Relaxed point defects in CaMgZnAs2 (P3m1)

Each is one defect in a periodic cell, named by the atoms that it adds and removes. Nearby atoms may have rearranged, and its site needn't be the most stable one. Unless it was free, the lattice is the bulk crystal's, which may come from another functional.

One As vacancy (As19Ca10Mg10Zn10, charge +1), relaxed in r2SCAN:
49
Lattice="6.3594 -3.6716 7.0544 8.4792 0 -7.0544 4.2396 7.3432 7.0544" pbc="T T T"
Mg 8.475 2.439 -3.085
Mg 10.606 -1.249 -2.631
As 6.384 1.244 -1.892
As 10.558 1.247 -1.882
As 12.729 -2.44 -1.748
Ca 8.463 0.041 -0.068
Ca 10.56 3.661 -0.062
Ca 4.258 -0.004 -0.02
Ca 12.655 0.036 -0.012
Ca 12.73 7.305 0.019
As 6.375 -1.228 1.793
As 10.581 -1.222 1.766
As 4.292 2.44 1.793
As 8.491 2.451 1.794
As 12.707 2.468 1.757
As 10.569 6.116 1.758
Zn 8.47 -2.453 2.59
Zn 12.535 -2.55 2.628
Zn 2.303 1.129 2.632
Zn 6.386 1.207 2.612
Zn 10.594 1.226 2.599
Zn 14.844 1.457 2.633
Zn 8.462 4.89 2.614
Zn 12.717 4.915 2.603
Mg 6.361 -1.222 4.434
Mg 10.569 -1.211 4.416
Mg 8.465 2.445 4.43
Mg 4.269 2.454 4.436
Mg 12.686 2.455 4.404
Mg 16.989 2.458 4.435
Mg 6.359 6.134 4.43
Mg 10.587 6.099 4.404
As 14.834 1.186 5.153
As 12.71 4.898 5.245
As 8.465 -2.435 5.303
As 6.359 1.205 5.32
As 10.588 1.227 5.264
As 4.247 4.898 5.282
As 8.471 4.898 5.258
Ca 12.768 -0.016 6.989
Ca 6.374 3.669 7.049
Ca 10.611 3.683 7.046
Ca 14.816 3.661 7.034
Ca 8.533 0.016 7.072
As 8.533 2.442 8.847
As 12.717 2.433 8.848
As 6.393 6.092 8.847
Zn 10.631 1.213 9.677
Zn 8.52 4.88 9.677

One As vacancy (As19Ca10Mg10Zn10, charge -1), relaxed in r2SCAN:
49
Lattice="6.3594 -3.6716 7.0544 8.4792 0 -7.0544 4.2396 7.3432 7.0544" pbc="T T T"
Mg 8.56 2.497 -3.143
Mg 10.661 -1.177 -2.66
As 6.41 1.273 -1.912
As 10.554 1.257 -1.827
As 12.755 -2.444 -1.737
Ca 8.506 0.069 -0.072
Ca 10.564 3.653 -0.067
Ca 4.255 0.006 0.016
Ca 12.68 0.081 0.021
Ca 6.431 3.68 -0.041
As 6.418 -1.209 1.785
As 10.58 -1.175 1.793
As 4.353 2.431 1.77
As 8.511 2.473 1.83
As 12.653 2.545 1.784
As 10.604 6.15 1.782
Zn 14.735 1.04 2.329
Zn 1.964 1.229 2.261
Zn 8.491 -2.449 2.593
Zn 6.401 1.237 2.603
Zn 10.611 1.307 2.625
Zn 8.496 4.895 2.621
Zn 12.761 4.928 2.606
Zn 12.401 -2.586 2.683
Mg 6.369 -1.222 4.428
Mg 4.211 2.407 4.384
Mg 12.761 2.445 4.397
Mg 16.929 2.423 4.403
Mg 6.364 6.121 4.437
Mg 10.627 6.097 4.431
Mg 10.56 -1.162 4.461
Mg 8.475 2.434 4.468
As 14.834 1.185 5.241
As 4.25 4.881 5.249
As 8.478 -2.439 5.298
As 6.354 1.204 5.303
As 10.601 1.253 5.308
As 8.492 4.904 5.274
As 12.754 4.916 5.258
Ca 14.85 3.652 7.009
Ca 6.366 3.624 7.086
Ca 10.629 3.669 7.073
Ca 4.315 7.282 7.09
Ca 8.396 -0.074 7.238
As 6.457 6.005 8.841
As 8.544 2.428 8.859
As 12.768 2.454 8.858
Zn 10.656 1.207 9.622
Zn 8.556 4.835 9.646

One As vacancy (As19Ca10Mg10Zn10, charge -3), relaxed in r2SCAN:
49
Lattice="6.3594 -3.6716 7.0544 8.4792 0 -7.0544 4.2396 7.3432 7.0544" pbc="T T T"
Ca 8.478 0.074 -6.854
Mg 8.447 2.427 -3.228
Mg 10.627 -1.166 -2.643
As 6.378 1.26 -1.813
As 10.521 1.261 -1.823
As 12.725 -2.452 -1.734
Ca 8.464 0.072 -0.052
Ca 4.242 0.051 0.03
Ca 10.543 3.643 -0.036
Ca 6.428 3.651 -0.049
Ca 12.736 -0.036 0.154
As 6.337 -1.213 1.819
As 10.453 -1.175 1.789
As 8.461 2.44 1.845
As 4.403 2.477 1.817
As 12.651 2.502 1.786
As 10.56 6.023 1.789
Zn 12.836 -2.335 2.208
Zn 14.829 0.997 2.261
Zn 1.986 1.317 2.252
Zn 8.451 -2.404 2.594
Zn 6.397 1.223 2.626
Zn 10.573 1.269 2.587
Zn 8.504 4.862 2.628
Zn 12.7 4.886 2.577
Mg 10.613 -1.244 4.4
Mg 4.194 2.405 4.428
Mg 12.765 2.431 4.388
Mg 16.933 2.417 4.414
Mg 10.588 6.187 4.388
Mg 6.343 -1.231 4.457
Mg 8.467 2.43 4.479
Mg 6.35 6.144 4.477
As 14.833 1.167 5.228
As 8.457 -2.42 5.33
As 6.346 1.197 5.335
As 10.599 1.225 5.287
As 4.247 4.891 5.293
As 8.478 4.905 5.292
As 12.717 4.911 5.251
Ca 14.856 3.655 7.049
Ca 6.365 3.621 7.122
Ca 10.64 3.68 7.056
Ca 8.453 -0.043 7.24
As 8.627 2.481 8.861
As 12.773 2.471 8.89
As 6.418 5.999 8.859
Zn 10.685 1.23 9.664
Zn 8.521 4.855 9.662

One As vacancy (As19Ca10Mg10Zn10, charge -2, atomic moments summing to 0.4 μB), relaxed in r2SCAN:
49
Lattice="6.3594 -3.6716 7.0544 8.4792 0 -7.0544 4.2396 7.3432 7.0544" pbc="T T T"
Ca 8.505 0.009 -6.929
Mg 8.525 2.468 -3.174
Mg 10.644 -1.175 -2.653
As 6.402 1.264 -1.878
As 10.551 1.253 -1.814
As 12.744 -2.451 -1.739
Ca 8.492 0.068 -0.061
Ca 4.259 0.024 0.02
Ca 6.438 3.656 -0.048
Ca 10.56 3.651 -0.044
Ca 12.721 0.001 0.103
As 6.39 -1.213 1.802
As 10.529 -1.191 1.794
As 4.381 2.446 1.795
As 8.492 2.452 1.839
As 12.659 2.517 1.784
As 10.579 6.101 1.792
Zn 14.792 1.023 2.288
Zn 1.98 1.267 2.251
Zn 12.703 -2.416 2.477
Zn 8.481 -2.434 2.595
Zn 6.404 1.227 2.616
Zn 10.597 1.277 2.602
Zn 8.506 4.876 2.629
Zn 12.72 4.902 2.583
Mg 6.363 -1.228 4.444
Mg 10.592 -1.218 4.427
Mg 4.208 2.402 4.412
Mg 12.771 2.432 4.392
Mg 16.936 2.416 4.409
Mg 10.607 6.143 4.41
Mg 8.476 2.428 4.475
Mg 6.362 6.128 4.461
As 14.841 1.173 5.243
As 8.47 -2.435 5.32
As 6.355 1.198 5.323
As 10.605 1.229 5.293
As 4.254 4.886 5.278
As 8.49 4.899 5.287
As 12.738 4.909 5.252
Ca 14.855 3.649 7.032
Ca 6.371 3.62 7.105
Ca 10.644 3.668 7.063
Ca 8.433 -0.058 7.235
As 8.594 2.455 8.861
As 12.774 2.454 8.877
As 6.442 6.003 8.851
Zn 10.675 1.211 9.646
Zn 8.552 4.846 9.648

One As vacancy (As19Ca10Mg10Zn10, atomic moments summing to 0.4 μB), relaxed in r2SCAN:
49
Lattice="6.3594 -3.6716 7.0544 8.4792 0 -7.0544 4.2396 7.3432 7.0544" pbc="T T T"
Mg 8.507 2.468 -3.116
Mg 10.64 -1.216 -2.648
As 6.396 1.256 -1.909
As 10.558 1.25 -1.876
As 12.747 -2.442 -1.739
Ca 8.491 0.054 -0.079
Ca 6.421 3.67 -0.054
Ca 10.567 3.652 -0.072
Ca 4.255 -0.001 -0.003
Ca 12.681 0.063 0.009
As 6.401 -1.217 1.785
As 10.581 -1.194 1.776
As 4.315 2.429 1.782
As 8.504 2.458 1.808
As 12.694 2.503 1.769
As 10.589 6.127 1.765
Zn 2.115 1.197 2.471
Zn 14.817 1.195 2.485
Zn 8.482 -2.45 2.59
Zn 6.391 1.22 2.607
Zn 10.616 1.275 2.615
Zn 8.481 4.891 2.612
Zn 12.744 4.912 2.603
Zn 12.433 -2.59 2.662
Mg 6.367 -1.221 4.428
Mg 10.563 -1.179 4.437
Mg 4.243 2.431 4.406
Mg 8.473 2.439 4.445
Mg 12.733 2.448 4.398
Mg 16.956 2.443 4.414
Mg 6.363 6.127 4.43
Mg 10.612 6.09 4.415
As 14.837 1.184 5.19
As 12.738 4.905 5.249
As 8.474 -2.436 5.295
As 6.359 1.206 5.308
As 10.597 1.243 5.289
As 4.248 4.893 5.26
As 8.484 4.9 5.262
Ca 14.834 3.652 7.016
Ca 6.371 3.652 7.066
Ca 10.623 3.676 7.058
Ca 4.294 7.297 7.086
Ca 8.47 -0.029 7.157
As 6.426 6.05 8.843
As 8.534 2.44 8.851
As 12.743 2.444 8.852
Zn 10.639 1.212 9.642
Zn 8.541 4.863 9.66
